Relaxed structures from a DFT study of F on O's site next to interstitial H in Sc2O3 (Ia-3)

They can include metastable forms and reference structures, such as a clean host or a free molecule. Learned potentials proposed many of the starting structures, and made any amorphous part.

A periodic cell (FHO95Sc64), relaxed in r2SCAN:
161
Lattice="0 9.8338 9.8338 -9.8338 -9.8338 0 0 -9.8338 9.8338" pbc="T T T"
F -1.587 -1.175 1.048
O -3.838 -3.387 1.192
O -6.094 -5.98 1.522
Sc -7.373 -7.368 2.458
Sc -4.578 -4.931 2.46
Sc -2.474 -2.538 2.538
Sc -0.298 0.025 2.496
O -8.659 -8.779 3.391
O -6.08 -3.846 3.398
O -3.739 -1.084 3.385
O -5.987 -8.308 3.744
O -3.849 -6.434 3.745
O -1.062 -1.515 3.713
O -8.317 -6.093 3.847
O -3.398 -3.756 3.866
O -1.506 1.172 3.857
Sc -4.947 -2.453 4.587
Sc -0.004 2.479 4.595
Sc -7.366 -9.486 4.925
Sc -2.448 -5.283 4.925
Sc -7.371 -4.574 4.909
Sc -2.464 -0.344 4.918
Sc -9.832 -12.294 5.279
Sc -4.915 -7.375 5.261
O -8.313 -11.009 5.985
O -3.393 -8.657 5.984
O -6.422 -6.098 5.975
O -1.52 -3.748 5.979
O -3.397 1.173 5.985
O -8.761 -8.339 6.076
O -1.06 -6.434 6.083
O -6 -3.404 6.1
O -3.855 -1.513 6.083
O -1.058 3.411 6.1
O -6.072 -8.789 6.419
O -3.739 -5.981 6.429
O -8.671 -3.87 6.354
O -1.173 -1.064 6.42
O -8.667 -13.683 6.452
Sc -7.376 -12.295 7.382
Sc -9.482 -9.843 7.374
Sc -4.571 -9.832 7.366
Sc -7.362 -7.409 7.37
Sc -2.453 -7.36 7.358
Sc -5.256 -4.916 7.374
Sc -0.353 -4.911 7.383
Sc -2.462 -2.457 7.376
Sc -4.58 -0.002 7.381
Sc -2.445 2.483 7.377
Sc -7.454 -2.542 7.45
Sc -0.291 4.993 7.472
O -8.679 -6.128 8.238
O -8.671 -15.816 8.316
O -6.081 -10.904 8.318
O -1.184 -8.754 8.306
O -3.725 -3.849 8.308
O -6.105 -1.076 8.327
O -1.173 1.067 8.308
O -8.769 -11.367 8.665
O -3.858 -8.288 8.659
O -6 -6.432 8.658
O -1.066 -3.395 8.664
O -8.786 -1.44 8.658
O -3.852 1.525 8.665
O -1.196 6.512 8.686
O -6.446 -13.581 8.779
O -3.398 -10.975 8.793
O -8.31 -8.708 8.763
O -1.52 -6.086 8.77
H -8.767 -3.883 8.787
O -6.351 -3.755 8.782
O -3.399 -1.163 8.76
O -1.505 3.776 8.791
Sc -4.926 -12.287 9.489
Sc -9.831 -7.398 9.468
Sc 0.001 -7.379 9.481
Sc -4.913 -2.449 9.49
Sc -7.464 -5.225 9.746
Sc -7.386 -15.104 9.831
Sc -7.38 -10.197 9.837
Sc -2.522 -9.402 9.777
Sc -2.461 -4.562 9.835
Sc -7.383 -0.339 9.832
Sc -2.463 0.354 9.829
Sc -2.474 5.291 9.836
Sc -9.64 -2.671 10.065
Sc -4.954 -7.339 10.195
Sc -0.004 -2.461 10.188
Sc -4.919 2.458 10.182
O -8.317 -13.587 10.898
O -6.441 -8.667 10.9
O -3.394 -6.087 10.906
O -1.524 -1.171 10.895
O -6.443 1.176 10.901
O -3.41 3.755 10.903
O -8.779 -16.279 11.004
O -5.984 -11.354 11.009
O -1.067 -8.383 10.997
O -8.786 -6.424 10.98
O -3.851 -3.397 11.008
O -5.997 -1.504 11.017
O -1.074 1.512 11.001
O -8.203 -3.789 11.05
O -3.754 -8.76 11.346
O -8.722 -1.119 11.323
O -1.127 6.018 11.34
O -8.668 -10.906 11.354
O -6.092 -5.979 11.35
O -1.17 -3.852 11.352
O -3.751 1.072 11.351
Sc -9.486 -14.75 12.292
Sc -7.381 -12.297 12.29
Sc -5.272 -9.832 12.292
Sc -7.374 -7.362 12.273
Sc -2.461 -7.372 12.303
Sc -9.462 -4.92 12.322
Sc -4.575 -4.918 12.294
Sc -2.461 -2.461 12.293
Sc -7.371 -2.442 12.337
Sc -5.267 0.004 12.293
Sc -0.355 -0.001 12.288
Sc -2.455 2.461 12.282
O -8.667 -8.767 13.227
O -1.169 -5.986 13.235
O -3.747 -1.067 13.23
O -1.171 3.854 13.231
O -6.078 -3.844 13.259
O -8.77 -13.23 13.558
O -5.986 -8.315 13.58
O -3.843 -6.44 13.586
O -8.767 -3.394 13.624
O -1.069 -1.514 13.575
O -6.435 -11.003 13.686
O -8.311 -6.087 13.685
O -3.39 -3.746 13.692
O -6.421 -1.158 13.704
O -1.522 1.174 13.679
Sc -9.828 -7.381 14.39
Sc -4.91 -2.462 14.404
Sc -2.46 -0.344 14.744
Sc -7.379 -9.489 14.755
Sc -2.442 -5.261 14.775
Sc -7.371 -4.563 14.765
Sc -4.916 -7.374 15.104
Sc -0.002 -2.456 15.089
O -8.323 -11.015 15.827
O -6.436 -6.086 15.821
O -1.516 -3.737 15.843
O -8.765 -8.309 15.911
O -5.983 -3.397 15.931
O -3.868 -1.499 15.921
O -6.09 -8.765 16.27
O -3.749 -5.977 16.277
O -1.181 -1.055 16.259
Sc -9.488 -9.824 17.19
Sc -7.377 -7.373 17.207
Sc -5.276 -4.916 17.216
Sc -2.482 -2.45 17.195
O -3.783 -3.837 18.158
O -5.991 -6.435 18.502
O -8.319 -8.643 18.599
